Relaxed surfaces of SiGe6Te7 (R-3)

Miller indices refer to the conventional cell with roughly a = 10.6 Å, c = 24.5 Å. A slab's termination, or an adsorbate's site, needn't be the most stable one. Unless it was free, the lattice is the bulk crystal's, which may come from another functional.

A (0001) slab (24 Ge, 4 Si and 28 Te atoms), relaxed in r2SCAN+rVV10:
56
Lattice="10.544 0 0 -5.272 9.1314 0 0 0 27.2402" pbc="T T F"
Te 0 0 7.121
Te -0.738 3.91 7.135
Te 2.255 6.537 7.135
Te -1.517 7.816 7.135
Te 6.728 1.345 7.201
Te 3.073 2.633 7.201
Te 6.016 5.154 7.201
Ge 2.256 0.439 8.624
Ge 9.036 1.734 8.624
Si 5.272 3.044 8.633
Ge 4.524 6.959 8.624
Ge 1.465 4.412 8.656
Ge -2.184 5.656 8.656
Ge 0.719 8.195 8.656
Ge 4.555 0.938 10.411
Ge 0.746 2.172 10.436
Ge 7.455 3.475 10.411
Ge 3.807 4.718 10.411
Si 0 6.088 10.439
Ge -3.764 7.399 10.436
Ge 3.018 8.692 10.436
Te 0 0 11.94
Te 6.792 1.313 11.932
Te 3.013 2.593 11.932
Te -0.743 3.972 11.87
Te 6.011 5.225 11.932
Te 2.204 6.502 11.87
Te -1.461 7.789 11.87
Te 4.533 0.862 15.308
Te 7.531 3.494 15.308
Te 3.752 4.775 15.308
Te 0 6.088 15.3
Te 0.743 2.116 15.37
Te -3.811 7.43 15.37
Te 3.068 8.717 15.37
Si 0 0 16.801
Ge 6.737 1.369 16.829
Ge 3.089 2.612 16.829
Ge -0.746 3.916 16.804
Ge 5.989 5.15 16.829
Ge 2.254 6.527 16.804
Ge -1.508 7.82 16.804
Ge 2.184 0.431 18.584
Ge 9.079 1.676 18.584
Si 5.272 3.044 18.608
Ge 1.508 4.353 18.617
Ge -2.256 5.649 18.617
Ge 4.553 7.024 18.584
Ge 0.748 8.26 18.617
Te 4.528 0.934 20.04
Te 7.471 3.455 20.04
Te 3.816 4.743 20.04
Te 0.738 2.178 20.106
Te 0 6.088 20.119
Te -3.755 7.403 20.106
Te 3.017 8.682 20.106
